Relaxed structures from a DFT study of a Si dangling bond (backed by three O) near the interface of SiO2 on Si(001) (model 2)

They can include metastable forms and reference structures, such as a clean host or a free molecule. Learned potentials proposed many of the starting structures, and made any amorphous part.

A reaction's end (H8O85Si167), relaxed in r2SCAN:
260
Lattice="12.1738 0 0 0 12.1738 0 0.0833 -0.0539 29.9199" pbc="T T T"
H 12.12 8.18 0.055
Si 9.067 6.95 0.208
Si 7.023 10.746 0.541
Si 4.106 5.247 0.663
O 7.85 7.935 0.659
Si 0.933 0.409 0.817
O 8.601 5.576 0.927
H 3.524 1.23 1.112
Si 10.059 3.007 1.088
O 3.86 6.798 1.054
Si 11.162 7.755 1.091
O 2.041 11.421 1.14
Si 4.909 1.759 1.215
Si 0.022 4.096 1.217
Si 10.907 11.643 1.258
Si 7.313 8.84 1.939
O 2.983 9.099 1.882
Si 6.143 0.053 2.211
Si 8.732 4.589 2.229
Si 1.131 2.334 2.297
Si 4.734 3.757 2.366
Si 3.537 7.648 2.411
Si 9.918 1.15 2.48
Si 12.052 6.066 2.462
Si 10.991 9.654 2.464
Si 2.51 10.562 2.453
Si 6.736 4.271 3.532
Si 5.584 7.997 3.504
Si 7.926 0.66 3.634
Si 9.029 9.187 3.619
Si 4.35 11.495 3.614
Si 2.955 3.004 3.678
Si 1.794 6.674 3.702
Si 10.271 5.456 3.819
Si 0.634 10.221 3.827
Si 11.644 1.811 3.874
Si 6.127 6.123 4.895
Si 3.675 1.162 4.975
Si 7.305 2.476 4.989
Si 2.389 4.837 5.05
Si 9.636 7.347 5.043
Si 4.936 9.712 5.014
Si 8.488 10.992 5.016
Si 0.046 12.105 5.128
Si 10.969 3.654 5.157
Si 1.219 8.428 5.167
Si 4.288 5.477 6.308
Si 1.892 0.561 6.418
Si 5.484 1.828 6.35
Si 9.109 3.032 6.425
Si 7.853 6.701 6.403
Si 11.498 7.885 6.432
Si 3.1 9.091 6.403
Si 6.701 10.357 6.404
Si 10.332 11.538 6.402
Si 0.615 4.268 6.485
Si 6.093 0.009 7.739
Si 4.879 3.657 7.717
Si 3.677 7.269 7.746
Si 9.736 1.191 7.762
Si 1.248 2.396 7.771
Si 8.498 4.871 7.765
Si 12.14 6.087 7.817
Si 7.277 8.528 7.768
Si 10.935 9.726 7.78
Si 2.481 10.918 7.774
Si 7.919 0.581 9.112
Si 11.582 1.776 9.118
Si 3.065 3.035 9.116
Si 6.686 4.247 9.126
Si 1.83 6.712 9.121
Si 5.462 7.914 9.133
Si 9.106 9.117 9.125
Si 0.619 10.33 9.114
Si 4.29 11.569 9.122
Si 10.317 5.458 9.155
Si 3.666 1.201 10.494
Si 7.287 2.388 10.467
Si 10.942 3.597 10.465
Si 2.439 4.871 10.458
Si 6.097 6.097 10.477
Si 9.724 7.314 10.491
Si 1.223 8.533 10.507
Si 4.869 9.754 10.493
Si 8.525 10.943 10.492
Si 12.193 12.131 10.511
Si 9.116 2.958 11.816
Si 0.599 4.247 11.79
Si 4.271 5.48 11.817
Si 6.695 10.365 11.845
Si 1.857 0.563 11.876
Si 5.483 1.789 11.868
Si 7.909 6.728 11.853
Si 11.543 7.936 11.855
Si 3.041 9.184 11.868
Si 10.361 11.5 11.872
Si 1.246 2.438 13.141
Si 8.499 4.823 13.094
Si 12.122 6.068 13.132
Si 3.685 7.333 13.142
Si 9.71 1.132 13.212
Si 4.901 3.655 13.176
Si 7.351 8.597 13.222
Si 10.977 9.718 13.325
Si 6.033 12.124 13.265
Si 2.427 10.942 13.351
Si 1.799 6.736 14.382
Si 11.596 1.791 14.453
Si 3.08 3.035 14.501
Si 6.739 4.265 14.528
Si 10.27 5.426 14.467
Si 5.516 7.955 14.511
Si 7.869 0.515 14.601
Si 9.134 9.162 14.709
Si 0.596 10.343 14.77
Si 4.265 11.498 14.75
Si 2.541 4.978 15.693
Si 10.968 3.597 15.778
Si 6.351 6.199 15.817
Si 7.397 2.442 15.852
Si 9.401 7.109 15.877
Si 12.144 0.14 16.021
Si 3.664 1.279 15.962
Si 1.156 8.345 15.978
Si 4.859 9.567 16.114
Si 8.483 10.981 16.162
O 7.866 6.647 16.436
Si 0.608 4.478 16.951
Si 4.221 6.027 17.033
Si 11.485 7.284 17.138
Si 5.564 1.983 17.198
Si 9.348 2.605 17.188
Si 10.095 0.275 17.256
Si 1.792 0.903 17.345
Si 3.213 8.221 17.291
Si 6.746 9.943 17.545
O 12.123 5.848 17.604
O 5.311 3.323 18.086
O 6.029 0.839 18.245
H 2.159 11.946 18.234
Si 1.454 2.99 18.509
O 11.337 8.079 18.54
O 9.132 3.381 18.645
Si 4.262 4.394 18.702
O 3.013 8.536 18.897
O 2.883 3.597 19.036
Si 6.02 11.598 19.016
O 9.897 10.162 19.182
O 8.835 7.842 19.411
Si 7.28 8.378 19.359
Si 10.481 11.653 19.414
O 6.263 7.1 19.501
Si 10.238 8.641 19.561
O 4.525 11.378 19.618
O 0.467 2.909 19.794
O 12.053 11.676 19.866
O 4.864 4.928 20.104
Si 8.897 3.212 20.244
O 7.058 11.694 20.263
O 7.887 1.979 20.491
Si 2.95 8.333 20.504
H 7.035 9.212 20.552
O 9.64 0.063 20.676
Si 5.381 6.354 20.658
O 2.322 0.027 20.808
O 1.452 7.914 20.941
Si 8.108 0.472 21.027
O 10.305 2.879 20.961
O 8.241 4.501 20.98
O 4.079 7.269 20.999
O 10.988 8.678 20.985
Si 3.655 11.277 20.971
Si 11.889 2.742 21.205
O 3.251 9.741 21.224
Si 0.746 12.097 21.182
Si 12.205 7.9 21.718
O 0.157 1.3 21.785
O 11.732 6.361 21.781
O 6.296 5.986 21.951
O 4.557 11.738 22.224
O 0.126 3.841 22.296
Si 7.335 4.783 22.309
O 0.648 10.966 22.306
H 7.915 0.362 22.476
O 6.573 3.402 22.73
O 8.6 8.173 22.691
H 9.176 8.935 22.801
Si 12.01 5.283 22.939
O 0.126 8.608 23.186
H 7.858 8.344 23.28
O 8.222 5.18 23.609
Si 12.222 10.183 23.566
O 1.152 5.782 23.713
Si 4.591 0.011 23.77
O 4.967 1.573 23.778
O 10.691 10.696 23.782
O 10.809 5.307 24
Si 6.123 2.642 24.088
O 3.132 11.91 24.415
Si 9.431 4.785 24.612
O 5.697 11.38 24.621
O 9.583 3.171 24.734
O 7.351 1.854 24.814
O 8.204 10.65 24.769
O 5.604 6.361 24.949
O 6.362 8.866 24.937
O 0.95 10.489 24.883
O 3.24 5.206 25.013
Si 9.73 11.094 25.029
O 5.509 3.748 25.084
O 9.685 0.535 25.218
Si 1.655 5.397 25.183
Si 8.852 1.915 25.432
Si 6.725 10.393 25.35
Si 4.75 5.096 25.494
Si 2.378 10.976 25.49
O 0.974 3.972 25.602
Si 6.056 7.597 25.883
O 3.308 9.707 25.874
O 9.215 5.451 26.077
O 1.286 6.615 26.193
O 10.304 10.181 26.229
O 2.914 2.452 26.556
O 7.384 7.236 26.725
O 0.451 1.552 26.815
Si 1.377 2.907 26.763
O 4.867 7.927 26.924
O 2.149 11.751 26.886
O 8.774 2.219 27.015
O 6.664 10.527 26.978
O 4.743 5.169 27.112
H 3.624 2.649 27.177
Si 8.288 6.015 27.276
Si 3.728 9.003 27.281
O 12.021 8.501 27.49
Si 1.094 7.427 27.583
Si 11.129 9.87 27.574
Si 0.901 0.23 27.673
O 7.315 4.805 27.765
O 2.429 8.292 27.924
O 12.005 11.208 27.854
O 5.43 2.918 28.075
O 1.14 3.691 28.141
Si 5.777 4.51 28.15
O 5.51 0.295 28.256
O 4.408 10.063 28.315
Si 5.828 10.867 28.359
O 9.277 0.144 28.492
Si 8.877 1.715 28.531
O 9.159 6.589 28.521
O 0.92 6.277 28.73
O 10.004 9.78 28.763
Si 5.863 1.675 29.037
O 1.272 0.744 29.167
O 7.457 1.822 29.292
Si 1.31 4.785 29.296
O 9.88 2.64 29.396
O 5.493 5.126 29.608
Si 9.389 11.088 29.584
O 2.883 4.718 29.744

A reaction's end (H8O85Si167), relaxed in r2SCAN:
260
Lattice="12.1738 0 0 0 12.1738 0 0.0833 -0.0539 29.9199" pbc="T T T"
H 12.115 8.187 0.054
Si 9.06 6.947 0.198
Si 7.017 10.747 0.537
Si 4.113 5.258 0.667
O 7.843 7.93 0.654
Si 0.928 0.406 0.822
O 8.599 5.572 0.921
H 3.522 1.235 1.106
Si 10.061 3.014 1.108
O 3.886 6.811 1.056
Si 11.154 7.758 1.085
O 2.039 11.422 1.148
Si 4.907 1.763 1.209
Si 0.022 4.105 1.222
Si 10.901 11.647 1.261
Si 7.309 8.839 1.933
O 2.983 9.102 1.883
Si 6.138 0.055 2.206
Si 8.728 4.596 2.232
Si 1.129 2.337 2.294
Si 4.734 3.759 2.364
Si 3.542 7.654 2.413
Si 9.916 1.151 2.489
Si 12.048 6.075 2.462
Si 10.985 9.655 2.461
Si 2.508 10.563 2.458
Si 6.733 4.274 3.53
Si 5.585 8.003 3.506
Si 7.92 0.661 3.631
Si 9.023 9.188 3.614
Si 4.348 11.498 3.613
Si 2.954 3.005 3.674
Si 1.793 6.678 3.696
Si 10.267 5.464 3.818
Si 0.628 10.22 3.825
Si 11.645 1.814 3.875
Si 6.122 6.126 4.891
Si 3.671 1.164 4.971
Si 7.301 2.478 4.984
Si 2.385 4.838 5.043
Si 9.63 7.352 5.04
Si 4.934 9.715 5.013
Si 8.482 10.992 5.011
Si 0.043 12.105 5.125
Si 10.964 3.658 5.152
Si 1.216 8.428 5.163
Si 5.48 1.83 6.344
Si 4.283 5.479 6.301
Si 1.889 0.561 6.412
Si 9.104 3.033 6.418
Si 7.848 6.702 6.398
Si 11.494 7.886 6.426
Si 3.096 9.093 6.396
Si 6.698 10.359 6.4
Si 10.327 11.538 6.395
Si 0.61 4.271 6.478
Si 6.089 0.011 7.731
Si 4.873 3.658 7.708
Si 3.671 7.27 7.737
Si 9.73 1.191 7.753
Si 1.242 2.397 7.762
Si 8.491 4.871 7.756
Si 12.133 6.087 7.81
Si 7.271 8.528 7.761
Si 10.929 9.727 7.772
Si 2.477 10.918 7.767
Si 7.913 0.581 9.102
Si 11.576 1.775 9.108
Si 3.058 3.035 9.106
Si 6.679 4.247 9.116
Si 10.31 5.458 9.145
Si 1.824 6.712 9.111
Si 5.455 7.914 9.123
Si 9.1 9.116 9.116
Si 0.613 10.33 9.104
Si 4.285 11.57 9.111
Si 2.432 4.871 10.445
Si 3.658 1.201 10.482
Si 7.28 2.386 10.455
Si 10.934 3.595 10.453
Si 6.089 6.096 10.465
Si 9.716 7.313 10.48
Si 1.216 8.533 10.494
Si 4.862 9.755 10.48
Si 8.517 10.941 10.481
Si 12.186 12.13 10.499
Si 9.107 2.956 11.803
Si 0.591 4.246 11.776
Si 4.263 5.478 11.803
Si 7.9 6.725 11.841
Si 11.536 7.934 11.84
Si 6.686 10.363 11.832
Si 1.85 0.562 11.862
Si 5.475 1.787 11.855
Si 3.034 9.185 11.851
Si 10.354 11.498 11.858
Si 1.237 2.437 13.124
Si 8.488 4.819 13.08
Si 12.112 6.066 13.117
Si 3.677 7.334 13.122
Si 9.7 1.128 13.196
Si 4.893 3.652 13.161
Si 7.34 8.594 13.208
Si 10.97 9.715 13.309
Si 2.419 10.94 13.336
Si 6.021 12.121 13.251
Si 11.586 1.788 14.433
Si 10.259 5.422 14.449
Si 1.792 6.74 14.36
Si 3.07 3.033 14.481
Si 6.729 4.259 14.516
Si 5.504 7.95 14.495
Si 7.859 0.507 14.582
Si 9.127 9.156 14.689
Si 4.254 11.495 14.738
Si 0.588 10.34 14.752
Si 2.539 4.982 15.663
Si 7.387 2.432 15.835
Si 10.957 3.593 15.757
Si 6.34 6.194 15.802
Si 3.648 1.279 15.944
Si 9.39 7.104 15.857
Si 12.133 0.136 16
Si 1.146 8.344 15.96
Si 4.842 9.557 16.099
Si 8.475 10.972 16.14
O 7.855 6.646 16.421
Si 0.605 4.481 16.908
Si 4.212 6.022 17.018
Si 11.475 7.279 17.114
Si 10.085 0.267 17.23
Si 5.55 1.973 17.177
Si 9.337 2.601 17.169
Si 1.776 0.9 17.327
Si 3.196 8.212 17.28
Si 6.735 9.929 17.518
O 12.117 5.844 17.575
O 5.307 3.317 18.063
O 5.995 0.823 18.227
H 2.15 11.943 18.213
Si 1.44 3 18.469
O 11.319 8.066 18.52
O 9.112 3.387 18.619
Si 4.253 4.382 18.68
O 2.983 8.516 18.887
O 2.875 3.584 19.007
Si 6.012 11.578 18.986
O 9.857 10.138 19.154
Si 7.26 8.363 19.334
O 8.812 7.812 19.406
Si 10.462 11.624 19.378
O 6.23 7.098 19.491
Si 10.214 8.621 19.536
O 4.528 11.329 19.603
O 0.423 2.989 19.732
O 12.036 11.608 19.825
O 4.855 4.907 20.086
Si 8.873 3.211 20.217
O 7.076 11.669 20.207
O 7.868 1.972 20.449
Si 2.918 8.31 20.495
H 7.046 9.183 20.549
O 9.632 0.062 20.63
Si 5.354 6.336 20.646
O 2.312 -0.015 20.753
O 10.282 2.888 20.934
O 1.414 7.907 20.931
Si 3.646 11.245 20.95
Si 8.1 0.47 20.977
O 8.209 4.494 20.957
O 4.04 7.234 20.983
O 10.939 8.648 20.971
Si 11.869 2.76 21.145
Si 0.735 12.07 21.122
O 3.239 9.711 21.217
O 0.16 1.303 21.655
Si 12.168 7.897 21.713
O 11.695 6.357 21.794
O 6.277 5.972 21.934
O 4.534 11.726 22.202
O 0.114 3.829 22.266
Si 7.325 4.776 22.302
O 0.628 10.986 22.292
O 7.849 0.445 22.568
O 6.609 3.394 22.773
Si 11.998 5.263 22.931
H 7.84 11.789 23.058
O 0.087 8.626 23.168
O 8.243 5.246 23.559
Si 12.205 10.203 23.554
Si 4.58 0.008 23.745
O 1.136 5.77 23.705
O 4.95 1.569 23.755
O 10.695 10.749 23.801
H 0.405 1.277 23.929
O 10.808 5.269 24.007
Si 6.101 2.629 24.111
O 3.124 11.909 24.398
H 0.088 1.219 24.596
Si 9.406 4.78 24.594
O 5.691 11.376 24.591
O 9.501 3.164 24.695
O 8.18 10.664 24.712
O 6.331 8.87 24.947
O 0.952 10.467 24.865
O 7.268 1.874 24.956
O 3.208 5.247 25.033
O 5.594 6.355 24.95
Si 9.708 11.101 25.032
O 5.435 3.748 25.06
Si 1.621 5.412 25.189
O 9.63 0.534 25.264
Si 6.708 10.388 25.336
Si 8.807 1.923 25.46
Si 4.719 5.105 25.495
Si 2.368 10.981 25.476
O 0.948 3.988 25.621
Si 6.04 7.596 25.88
O 3.309 9.723 25.872
O 9.19 5.451 26.057
O 1.235 6.637 26.183
O 10.247 10.167 26.232
O 2.891 2.45 26.538
O 7.369 7.239 26.726
Si 1.365 2.922 26.776
O 0.421 1.581 26.866
O 4.846 7.917 26.922
O 2.117 11.767 26.863
O 8.826 2.267 27.037
O 6.672 10.547 26.963
H 3.613 2.638 27.148
O 4.724 5.169 27.114
Si 8.272 6.014 27.265
Si 3.72 9.008 27.273
O 11.996 8.514 27.495
Si 1.072 7.444 27.579
Si 11.098 9.879 27.57
Si 0.881 0.235 27.674
O 7.3 4.802 27.751
O 11.972 11.221 27.83
O 2.409 8.31 27.911
O 5.415 2.918 28.068
Si 5.763 4.508 28.143
O 1.162 3.709 28.155
O 5.512 0.298 28.255
O 4.413 10.065 28.303
Si 5.832 10.871 28.347
O 9.267 0.159 28.501
Si 8.884 1.735 28.542
O 9.148 6.582 28.511
O 0.913 6.294 28.728
O 9.985 9.79 28.769
Si 5.862 1.682 29.031
O 1.271 0.722 29.17
O 7.454 1.846 29.284
Si 1.309 4.808 29.305
O 9.886 2.646 29.42
O 5.492 5.123 29.605
Si 9.378 11.101 29.59
O 2.877 4.746 29.765

A reaction's end (H8O85Si167), relaxed in r2SCAN:
260
Lattice="12.1738 0 0 0 12.1738 0 0.0833 -0.0539 29.9199" pbc="T T T"
H 12.11 8.168 0.055
Si 9.063 6.964 0.247
Si 7.011 10.741 0.55
Si 4.09 5.247 0.665
O 7.837 7.932 0.7
Si 0.918 0.401 0.82
O 8.603 5.574 0.938
Si 10.045 3.009 1.099
O 3.843 6.797 1.056
Si 11.163 7.758 1.108
O 2.032 11.419 1.144
H 3.482 1.229 1.16
Si 4.868 1.754 1.24
Si 0.01 4.096 1.216
Si 10.899 11.635 1.27
O 2.976 9.098 1.886
Si 7.299 8.849 1.967
Si 6.13 0.053 2.216
Si 8.726 4.59 2.244
Si 1.12 2.334 2.295
Si 4.722 3.763 2.373
Si 3.529 7.647 2.415
Si 9.909 1.147 2.485
Si 12.049 6.063 2.468
Si 10.989 9.653 2.48
Si 2.503 10.562 2.456
Si 6.727 4.272 3.537
Si 5.573 7.997 3.514
Si 7.916 0.661 3.636
Si 9.024 9.191 3.632
Si 4.343 11.493 3.619
Si 2.943 3.006 3.681
Si 1.789 6.673 3.707
Si 10.267 5.459 3.827
Si 0.632 10.223 3.835
Si 11.637 1.812 3.875
Si 6.121 6.123 4.899
Si 3.67 1.164 4.974
Si 7.301 2.477 4.991
Si 9.632 7.35 5.049
Si 4.929 9.712 5.02
Si 8.485 10.998 5.022
Si 2.384 4.836 5.054
Si 0.044 12.109 5.13
Si 10.966 3.655 5.16
Si 1.218 8.428 5.17
Si 5.481 1.827 6.349
Si 4.285 5.474 6.309
Si 1.89 0.563 6.417
Si 9.106 3.033 6.425
Si 7.85 6.701 6.405
Si 11.496 7.887 6.433
Si 3.099 9.089 6.405
Si 6.698 10.357 6.405
Si 10.331 11.542 6.403
Si 0.611 4.27 6.488
Si 6.093 0.01 7.738
Si 4.88 3.656 7.716
Si 3.677 7.266 7.745
Si 9.738 1.195 7.76
Si 1.249 2.398 7.769
Si 8.497 4.872 7.764
Si 12.139 6.09 7.817
Si 7.276 8.529 7.767
Si 10.936 9.729 7.778
Si 2.483 10.918 7.77
Si 7.921 0.583 9.106
Si 11.586 1.777 9.115
Si 3.066 3.034 9.114
Si 6.687 4.247 9.124
Si 1.83 6.713 9.119
Si 5.462 7.911 9.128
Si 9.108 9.118 9.12
Si 0.624 10.33 9.108
Si 4.29 11.568 9.118
Si 10.317 5.461 9.152
Si 3.667 1.2 10.489
Si 7.292 2.387 10.461
Si 10.948 3.599 10.458
Si 2.44 4.872 10.451
Si 6.103 6.098 10.474
Si 9.729 7.318 10.486
Si 1.229 8.536 10.503
Si 4.868 9.75 10.484
Si 8.531 10.945 10.483
Si 0.03 12.13 10.501
Si 9.125 2.957 11.805
Si 0.604 4.248 11.785
Si 4.271 5.483 11.805
Si 7.917 6.729 11.849
Si 11.55 7.937 11.848
Si 6.697 10.359 11.825
Si 1.861 0.563 11.874
Si 5.487 1.787 11.858
Si 3.044 9.189 11.867
Si 10.377 11.494 11.856
Si 1.249 2.439 13.137
Si 8.515 4.822 13.085
Si 12.133 6.071 13.124
Si 3.692 7.335 13.133
Si 9.73 1.126 13.187
Si 4.902 3.658 13.156
Si 7.362 8.604 13.211
Si 6.029 12.111 13.243
Si 10.992 9.719 13.318
Si 2.433 10.947 13.357
Si 11.601 1.788 14.45
Si 1.809 6.74 14.377
Si 7.888 0.478 14.542
Si 3.086 3.039 14.487
Si 6.742 4.264 14.498
Si 10.289 5.422 14.461
Si 5.526 7.964 14.494
Si 9.151 9.161 14.699
Si 0.6 10.346 14.776
Si 4.273 11.509 14.754
Si 2.557 4.982 15.68
Si 7.404 2.401 15.756
Si 10.985 3.595 15.778
Si 6.371 6.204 15.786
Si 9.419 7.107 15.864
Si 12.14 0.144 16.03
Si 3.671 1.301 15.964
Si 1.169 8.344 15.979
Si 4.862 9.565 16.11
Si 8.502 10.984 16.142
O 7.881 6.65 16.418
Si 0.638 4.46 16.954
Si 4.254 6.047 16.992
Si 9.3 2.624 17.123
Si 11.504 7.264 17.131
Si 5.609 1.993 17.156
Si 10.079 0.303 17.257
Si 1.798 0.894 17.348
Si 3.22 8.214 17.301
Si 6.762 9.954 17.512
O 12.142 5.828 17.594
O 5.519 3.4 17.98
H 2.189 11.923 18.21
O 5.978 0.861 18.253
Si 1.576 3.005 18.506
O 8.901 3.441 18.512
Si 4.413 4.4 18.614
O 11.363 8.028 18.55
O 3.092 3.5 18.845
O 2.999 8.472 18.918
Si 6.035 11.6 18.98
O 9.946 10.144 19.104
Si 7.299 8.404 19.339
O 8.85 7.851 19.432
Si 10.492 11.64 19.398
O 6.274 7.133 19.479
Si 10.268 8.636 19.542
O 4.568 11.309 19.619
O 12.078 11.655 19.817
O 0.843 3.121 19.946
Si 8.947 3.195 20.12
O 4.948 4.912 20.052
O 7.113 11.689 20.184
O 10.499 2.862 20.41
O 7.994 1.946 20.468
Si 2.963 8.278 20.529
Si 5.433 6.337 20.635
H 7.07 9.219 20.554
O 9.672 -0.034 20.714
O 2.36 -0.029 20.769
Si 8.138 0.438 21.021
O 8.402 4.44 21.015
O 4.105 7.211 21.005
O 1.463 7.88 21.006
O 10.999 8.691 20.975
Si 3.69 11.223 20.966
Si 11.949 2.787 21.091
Si 0.781 12.09 21.119
O 3.28 9.691 21.233
O 0.208 1.328 21.654
O 11.675 6.396 21.849
Si 12.196 7.923 21.75
O 6.408 5.958 21.886
O 4.569 11.701 22.226
O 12.031 3.815 22.325
Si 7.418 4.736 22.285
O 0.627 11.015 22.293
H 7.825 0.279 22.436
H 10.423 0.876 22.676
O 6.606 3.386 22.686
O 9.929 1.67 22.907
Si 11.947 5.283 22.974
O 0.085 8.671 23.201
H 10.511 2.168 23.49
O 8.268 5.141 23.613
Si 12.209 10.252 23.572
O 4.987 1.574 23.728
O 1.158 5.695 23.677
Si 4.607 0.013 23.762
O 10.718 10.859 23.826
Si 6.142 2.64 24.049
O 10.815 5.345 24.109
O 3.146 11.94 24.418
O 5.705 11.405 24.636
Si 9.427 4.819 24.703
O 7.369 1.871 24.788
O 8.205 10.674 24.775
O 0.965 10.528 24.872
O 9.602 3.228 24.98
O 5.515 3.749 25.033
O 3.262 5.23 24.993
O 5.652 6.352 24.968
O 6.329 8.889 24.961
Si 9.718 11.12 25.084
Si 1.672 5.375 25.164
O 9.658 0.533 25.442
Si 6.728 10.404 25.357
Si 8.809 1.92 25.527
Si 4.771 5.093 25.481
Si 2.394 10.996 25.487
O 1.015 3.944 25.6
Si 6.04 7.617 25.896
O 3.312 9.717 25.858
O 9.177 5.578 26.104
O 1.275 6.598 26.16
O 10.293 10.122 26.217
O 2.935 2.424 26.594
O 0.466 1.536 26.802
Si 1.398 2.887 26.774
O 7.339 7.307 26.804
O 4.809 7.892 26.904
O 2.161 11.744 26.898
O 6.67 10.545 26.988
O 8.583 2.212 27.1
O 4.741 5.122 27.1
H 3.649 2.664 27.193
Si 8.257 6.088 27.325
Si 3.708 9 27.266
O 11.998 8.471 27.482
Si 1.08 7.41 27.556
Si 11.118 9.846 27.569
Si 0.897 0.211 27.668
O 7.312 4.848 27.789
O 11.999 11.187 27.825
O 2.397 8.3 27.898
O 5.478 2.908 28.097
O 1.131 3.674 28.144
Si 5.781 4.507 28.159
O 5.492 0.288 28.281
O 4.407 10.044 28.304
Si 5.821 10.861 28.362
O 9.272 0.147 28.524
Si 8.818 1.701 28.595
O 9.152 6.636 28.558
O 0.916 6.263 28.705
O 10 9.777 28.766
Si 5.844 1.659 29.078
O 1.246 0.728 29.166
Si 1.299 4.777 29.291
O 7.429 1.763 29.419
O 9.839 2.653 29.411
O 5.473 5.131 29.608
Si 9.384 11.077 29.597
O 2.869 4.713 29.747
